Relaxed structures: PtSeS on BiTeCl

In the stack, the two sheets are strained by up to about 3% to share a cell.

The stack (Bi3Cl3Pt4S4Se4Te3), relaxed in r2SCAN+rVV10:
21
Lattice="7.2854 0 0 -3.6427 6.3094 0 0 0 23.2379" pbc="T T F"
Te 1.213 2.103 6.985
Te -2.427 4.209 6.985
Te 1.216 6.308 6.985
Bi 0 0.001 8.766
Bi 3.643 2.104 8.774
Bi 0.001 4.206 8.766
Cl 2.435 0.014 10.398
Cl 6.064 2.104 10.411
Cl 2.431 4.194 10.405
S 0.317 2.275 13.68
S 3.95 2.273 13.675
S -1.514 5.418 13.689
S 2.128 5.434 13.683
Pt 0.31 0.17 14.886
Pt 3.952 0.17 14.885
Pt -1.511 3.322 14.885
Pt 2.132 3.325 14.884
Se 2.131 1.223 16.215
Se 5.773 1.22 16.216
Se 0.31 4.376 16.215
Se 3.953 4.376 16.215
